Relaxed structures: CuAlF4

In CuAlF4 at 4 GPa, every Al atom was replaced by Ga or In. Each began in the structure of CuAlF4, and the atoms and the lattice relaxed at 4 GPa within its symmetry.

CuGaF4 (P-43m), at 4 GPa, relaxed in r2SCAN (VASP) (doubtful):
{"group": "P-43m", "cell": {"a": 4.351}, "sites": [["Cu", "1b", 0.5, 0.5, 0.5], ["F", "4e", 0.2366, 0.2366, 0.2366], ["Ga", "1a", 0, 0, 0]]}

CuGaF4 (P-43m), at 4 GPa, relaxed in PBEsol (Quantum ESPRESSO):
{"group": "P-43m", "cell": {"a": 4.342}, "sites": [["Cu", "1b", 0.5, 0.5, 0.5], ["F", "4e", 0.2379, 0.2379, 0.2379], ["Ga", "1a", 0, 0, 0]]}

CuGaF4 (P-43m), at 4 GPa, relaxed in LDA (CP2K):
{"group": "P-43m", "cell": {"a": 4.29}, "sites": [["Cu", "1b", 0.5, 0.5, 0.5], ["F", "4e", 0.2395, 0.2395, 0.2395], ["Ga", "1a", 0, 0, 0]]}

CuInF4 (P-43m), at 4 GPa, relaxed in r2SCAN (VASP):
{"group": "P-43m", "cell": {"a": 4.552}, "sites": [["Cu", "1b", 0.5, 0.5, 0.5], ["F", "4e", 0.2535, 0.2535, 0.2535], ["In", "1a", 0, 0, 0]]}

CuInF4 (P-43m), at 4 GPa, relaxed in PBEsol (Quantum ESPRESSO):
{"group": "P-43m", "cell": {"a": 4.535}, "sites": [["Cu", "1b", 0.5, 0.5, 0.5], ["F", "4e", 0.254, 0.254, 0.254], ["In", "1a", 0, 0, 0]]}

CuInF4 (P-43m), at 4 GPa, relaxed in LDA (CP2K):
{"group": "P-43m", "cell": {"a": 4.499}, "sites": [["Cu", "1b", 0.5, 0.5, 0.5], ["F", "4e", 0.2562, 0.2562, 0.2562], ["In", "1a", 0, 0, 0]]}
